Relaxed surfaces of SnZn19Te20 (I-4)

Miller indices refer to the conventional cell with roughly a = 13.7 Å, c = 12.3 Å. A slab's termination, or an adsorbate's site, needn't be the most stable one. Unless it was free, the lattice is the bulk crystal's, which may come from another functional.

A (310) slab (3 Sn, 60 Te and 57 Zn atoms), relaxed in r2SCAN+rVV10 with the first 40 atoms held:
120
Lattice="12.2866 0 0 -6.1433 21.6545 0 0 0 25.4413" pbc="T T F"
Te 7.916 -0.002 11.471
Te 1.518 0.001 11.737
Zn 2.981 2.203 11.691
Zn 9.315 2.214 11.689
Te 7.712 4.314 11.716
Zn 3.072 6.496 11.739
Zn 9.215 6.496 11.739
Te 1.483 8.618 11.708
Te 1.518 12.992 11.742
Te -4.652 17.263 11.682
Zn -3.172 19.439 11.69
Zn 3.162 19.44 11.701
Te 1.483 4.375 11.771
Te 7.712 8.679 11.763
Zn -2.972 10.778 11.789
Zn 2.981 10.789 11.788
Zn -2.981 15.207 11.777
Zn 2.972 15.208 11.788
Te 1.491 17.384 11.796
Te 7.916 12.995 12.008
Zn 6.149 4.365 13.839
Te 4.652 10.884 13.844
Zn 0 0 13.905
Sn 6.143 0 13.905
Te 10.769 2.168 13.906
Te 4.371 2.434 13.903
Zn -0.005 4.335 13.947
Te -1.569 6.472 13.922
Te 4.66 6.528 13.861
Zn -0.006 8.596 13.871
Zn 6.148 8.704 13.9
Zn 0.005 12.95 13.909
Zn 6.137 13.058 13.939
Te -1.483 15.127 13.949
Te 4.574 15.182 13.888
Zn 6.139 17.319 13.862
Te -1.773 19.221 13.907
Te 4.626 19.487 13.904
Te -1.491 10.77 13.965
Zn 0.006 17.29 13.97
Te 8.493 12.989 6.305
Te 7.604 0.017 7.181
Te -4.622 17.229 7.234
Te 1.48 4.34 7.293
Te 7.565 4.35 7.275
Te 1.44 8.653 7.277
Te 7.599 8.753 7.286
Te 1.405 12.985 7.276
Te 1.406 17.349 7.317
Te -4.681 21.63 7.279
Zn 9.03 10.92 7.672
Zn -3.217 15.056 7.661
Zn 2.659 2.15 8.005
Zn 8.795 2.18 7.971
Zn 2.68 6.507 8.01
Zn 8.749 6.544 7.975
Zn 2.619 10.83 8.004
Zn 2.583 15.157 7.999
Zn -3.492 19.436 7.977
Zn 2.651 19.518 7.986
Sn 6.544 12.994 9.288
Zn 6.215 -0.002 9.414
Zn 6.234 17.271 9.418
Zn 6.199 4.327 9.513
Zn 0.069 4.384 9.507
Zn 0.011 8.674 9.477
Zn 6.256 8.67 9.531
Zn 0.04 12.995 9.526
Zn -6.084 21.649 9.5
Te 4.663 2.157 9.642
Te 10.851 2.199 9.555
Te -1.52 6.512 9.599
Te 4.684 6.507 9.637
Te -1.505 10.843 9.614
Te -1.488 15.16 9.622
Zn 0.032 17.335 9.553
Te 4.709 19.446 9.561
Te -1.498 19.504 9.635
Te 4.603 10.769 9.672
Te 4.573 15.199 9.656
Te 1.595 8.657 15.949
Te 1.57 0.004 16.025
Te 7.727 4.328 15.994
Te 7.707 8.671 16.033
Te 1.596 12.975 16.017
Te -4.62 17.256 16.02
Te 1.54 4.403 16.075
Zn 3.168 6.526 16.07
Zn 9.255 6.523 16.129
Zn -3.006 10.799 16.145
Zn 3.16 10.806 16.053
Te 7.711 12.971 16.091
Zn -3.024 15.131 16.134
Zn 3.115 15.148 16.128
Te 1.609 17.346 16.061
Zn 3.029 2.221 16.187
Zn 9.341 2.216 16.182
Zn -3.124 19.436 16.176
Zn 3.226 19.457 16.201
Te 7.916 -0.001 16.426
Zn 5.715 4.32 17.61
Zn 5.693 8.65 17.645
Zn -0.431 17.336 17.647
Zn 11.878 0.002 17.692
Zn -0.43 4.393 17.737
Zn -0.407 13.014 17.656
Zn 5.683 12.967 17.685
Zn 5.719 17.248 17.696
Zn -0.442 21.65 17.729
Te 4.493 6.478 18.34
Te 4.451 10.796 18.347
Te 4.483 2.179 18.363
Te 10.716 2.198 18.427
Te -1.685 6.548 18.373
Te -1.617 10.847 18.363
Te 4.449 15.118 18.392
Te -1.631 15.17 18.363
Te 4.604 19.447 18.438
Te -1.68 19.477 18.361
Sn 0.336 8.67 18.606

A (111) slab (3 Sn, 60 Te and 57 Zn atoms), relaxed in r2SCAN+rVV10 with the first 44 atoms held:
120
Lattice="18.3991 0 0 8.2048 16.4684 0 0 0 25.5856" pbc="T T F"
Zn 20.421 4.747 10.715
Zn 15.205 12.901 10.84
Te 5.604 10.287 10.943
Te 10.674 2.061 11.058
Zn 5.045 7.706 11.143
Zn 18.409 15.952 11.236
Te 13.824 5.078 11.338
Te 8.616 13.337 11.374
Te 11.95 16.227 11.502
Zn 13.24 2.501 11.554
Zn 8.143 10.736 11.554
Te 16.816 8.129 11.756
Zn 11.171 13.748 11.88
Zn 16.345 5.535 11.96
Te 6.609 2.952 12.115
Zn 6.193 0.338 12.27
Zn 19.36 8.496 12.38
Te 19.929 11.055 12.459
Te 22.909 14.153 12.47
Te 9.665 6.011 12.595
Zn 9.14 3.422 12.716
Zn 22.495 11.56 12.692
Te 17.486 0.717 12.844
Te 12.748 9.03 12.872
Zn 12.256 6.433 12.972
Zn 25.432 14.579 13.085
Te 2.602 4.17 13.215
Te 15.794 12.058 13.277
Sn 1.99 1.232 13.456
Zn 15.291 9.466 13.456
Te 5.579 6.933 13.607
Te 18.877 15.071 13.677
Zn 5.146 4.339 13.828
Te 13.685 1.628 14.017
Te 8.675 9.942 14.026
Zn 18.319 12.504 13.95
Zn 8.095 7.376 14.212
Zn 21.436 15.505 14.201
Te 16.899 4.673 14.397
Te 11.693 13.026 14.36
Zn 11.222 10.442 14.518
Zn 16.2 2.127 14.643
Te 14.804 15.981 14.746
Te 19.873 7.756 14.861
Te 21.896 9.866 6.906
Te 14.834 4.942 7.027
Te 9.624 13.083 7.04
Te 12.714 16.04 7.375
Te 17.901 7.916 7.509
Te 7.497 2.573 7.855
Te 23.942 13.664 8.141
Te 10.661 5.519 8.248
Zn 11.825 13.82 8.22
Zn 14.714 2.839 8.253
Zn 17.022 5.661 8.281
Zn 20.317 8.506 8.31
Zn 9.604 11.008 8.324
Te 13.736 8.585 8.536
Te 0.383 0.339 8.564
Zn 6.634 0.299 8.615
Zn 23.216 11.196 8.562
Zn 13.162 6.064 8.901
Zn 7.989 14.279 8.913
Zn 9.683 3.267 8.96
Te 3.433 3.442 8.984
Zn 2.913 0.888 9.088
Te 16.641 11.661 9.056
Zn 16.237 9.069 9.231
Te 6.485 6.444 9.364
Te 19.767 14.616 9.408
Sn 19.493 11.703 9.497
Zn 5.941 3.891 9.595
Te 14.696 1.01 9.906
Zn 22.315 14.66 9.867
Zn 8.979 6.489 10.006
Te 9.704 9.236 10.033
Te 12.691 12.395 10.238
Zn 17.322 1.526 10.296
Te 17.846 4.188 10.28
Zn 12.341 9.722 10.343
Te 20.889 7.354 10.622
Te 15.872 15.457 10.628
Zn 14.264 13.385 14.988
Te 9.754 2.523 15.144
Zn 19.422 5.143 15.121
Te 23.112 10.746 15.155
Zn 4.076 8.169 15.43
Zn 17.37 16.417 15.424
Te 12.678 5.567 15.481
Zn 15.16 6.171 15.503
Te 7.688 13.779 15.555
Zn 10.167 14.525 15.825
Zn 12.333 2.888 15.941
Te 15.766 8.652 16.037
Zn 18.239 9.339 15.954
Zn 7.292 11.071 15.996
Zn 4.854 0.791 16.132
Zn 21.449 12.322 16.241
Te 5.554 3.337 16.316
Zn 8.059 4.051 16.252
Te 18.899 11.747 16.533
Zn 24.487 15.498 16.598
Te 8.572 6.533 16.731
Te 21.959 14.789 16.751
Zn 1.091 1.654 16.888
Zn 14.01 10.341 16.971
Te 16.907 1.425 17.094
Te 11.537 9.771 17.085
Zn 3.852 5.005 17.34
Zn 17.077 13.395 17.404
Te 11.074 16.302 17.447
Te 19.844 4.17 17.494
Te 14.605 12.761 17.543
Sn 11.364 6.945 17.746
Zn 11.953 0.054 17.796
Zn 6.777 8.203 17.84
Te 4.328 7.428 17.943
Te 17.687 15.799 17.962
Te 12.835 2.314 18.349
Te 7.622 10.467 18.426

A (101) slab (2 Sn, 40 Te and 38 Zn atoms), relaxed in r2SCAN+rVV10 with the first 43 atoms held:
80
Lattice="11.4684 0 0 -3.2908 10.9861 0 0 0 32.3245" pbc="T T F"
Zn 6.582 3.637 11.466
Te 8.172 10.101 11.676
Zn 9.009 0.083 11.807
Te -0.828 6.632 12.142
Zn 8.184 7.555 12.405
Te 1.627 2.966 12.669
Zn -0.785 4.063 12.748
Te 0.821 10.447 12.998
Zn 1.673 0.398 13.256
Te 3.289 6.888 13.584
Zn 0.847 7.906 13.752
Te 5.757 3.396 13.969
Zn 3.294 4.326 14.207
Te 4.711 10.687 14.207
Zn 5.674 0.834 14.623
Te 7.36 7.375 14.911
Te 9.843 4.089 15.232
Zn 4.887 8.248 15.163
Zn 7.338 4.822 15.549
Te 1.191 0.071 15.816
Sn 9.872 1.188 16.039
Te 0.108 7.657 16.286
Zn -2.365 8.547 16.529
Te 2.527 4.084 16.731
Zn 0.105 5.11 16.923
Te 5.052 0.599 17.189
Zn 2.613 1.548 17.464
Te 4.14 8.027 17.683
Zn 1.697 9.033 17.878
Te 6.601 4.512 18.066
Zn 4.138 5.456 18.325
Zn 6.598 1.983 18.813
Te 8.984 0.892 18.901
Te 8.242 8.375 19.024
Zn 5.771 9.285 19.336
Te -0.777 4.798 19.386
Zn 8.265 5.811 19.666
Te 1.7 1.298 19.94
Zn 10.738 2.294 20.256
Te 0.854 8.756 20.368
Zn -1.596 9.725 20.612
Te 3.286 5.202 20.821
Zn 0.832 6.17 20.953
Te 8.439 1.543 6.966
Te 7.561 9.005 7.471
Te -1.545 5.483 7.965
Zn 5.513 10.281 8.221
Zn 6.458 1.991 8.312
Te 0.879 1.943 8.388
Zn 9.988 2.985 8.732
Zn 7.907 6.813 8.743
Te 0.057 9.405 8.762
Zn -2.331 10.415 9.118
Te 2.471 5.883 9.307
Zn 0.045 6.894 9.543
Zn 2.138 3.438 10.038
Te 4.767 2.313 10.075
Te 4.063 9.698 10.297
Zn 1.548 10.618 10.435
Te 6.512 6.203 10.877
Zn 3.993 7.098 10.969
Te 9.021 2.661 11.252
Te 5.667 1.624 21.293
Zn 3.235 2.683 21.604
Te 4.857 8.979 21.797
Zn 2.436 10.039 22.039
Te 7.25 5.575 22.177
Zn 7.543 3.032 22.266
Zn 4.612 6.484 22.711
Zn 6.703 10.425 22.74
Te 9.865 2.023 22.851
Zn 9.233 6.827 23.144
Te -2.421 9.43 23.203
Te 0.132 5.963 23.547
Zn 0.408 3.393 23.709
Zn -0.461 10.94 24.075
Te 2.71 2.504 24.211
Te 1.852 10.002 24.582
Te 4.229 6.274 25.201
Sn 1.721 7.322 25.782
